Crystal record: Ru3GaGe2 (P63/mmc)

Ru3GaGe2 was modelled from Co3GaGe2 (P6/mmm; itself a constructed crystal) by replacing Co by Ru, then rearranging the Ga and Ge atoms into a pattern of space group P63/mmc.

Method
Structure relaxed by r2SCAN in our DFT code. Also run on that structure: the hybrid HSE06 (our DFT code) and the hybrid HSEsol (our DFT code). Relaxed separately: the machine-learned potential PET-OMAD-S.

Computing times, on virtual CPUs of a shared AMD EPYC server
Method | k-points | One run
r2SCAN (our DFT code) | 7×7×4 | 62 s on 1 CPU
r2SCAN (VASP) | 7×7×4 | not given
SCAN+rVV10 (VASP) | 7×7×4 | not given
r2SCAN+SOC (our DFT code) | 7×7×4 | 2.4 min on 2 CPUs
HSE06 (our DFT code) | 7×7×4 | 3.1 min on 8 CPUs
HSEsol (our DFT code) | 7×7×4 | 2.6 min on 8 CPUs
PET-OMAD-S | n/a | under 1 s on 1 CPU
One run is the wall time to compute the 12-atom cell from scratch, at fixed geometry with those k-points, plus any analysis of its bands, orbitals and charges, which differs between methods.

A machine-learned potential finds that this structure, once disturbed, distorts and gains at least 57 meV per atom. HSE06 tends to make a metal's bands too wide and its moments too large, so a GGA is often nearer to measurement. HSEsol tends to make a metal's bands too wide and its moments too large, so a GGA is often nearer to measurement. HSEsol is HSE06's screened hybrid on PBEsol in place of PBE. The density of states is a broadened average over interpolated bands, and can be 20% or more from the value at the Fermi level itself.

Structure
data_Ru3GaGe2
_symmetry_space_group_name_H-M 'P63/mmc'
_symmetry_Int_Tables_number 194
_cell_length_a 5.342
_cell_length_b 5.342
_cell_length_c 8.076
_cell_angle_alpha 90
_cell_angle_beta 90
_cell_angle_gamma 120
loop_
_atom_site_label
_atom_site_fract_x
_atom_site_fract_y
_atom_site_fract_z
Ru1 0 0.5 0
Ge1 0 0 0
Ga1 0.3333 0.6667 0.25
Ge2 0.6667 0.3333 0.25

Properties
Property | Method and value
Formation energy (eV/atom) | r2SCAN gives 0.023, PET-OMAD-S gives −0.011
Volume per atom (Å³) | r2SCAN gives 16.63, PET-OMAD-S gives 16.35
Density of states within 0.4 eV of E_F (states/eV per atom) | r2SCAN gives 1.16, HSE06 gives 0.68, HSEsol gives 0.69

It has no band gap in r2SCAN, and the states at the Fermi level are mainly Ru d. It has none in HSE06 or HSEsol either.

Stability
At 0 K, PBEsol in our DFT code finds it unstable against strain. In r2SCAN another ordering, of space group P6/mmm, lies 91 meV/atom lower.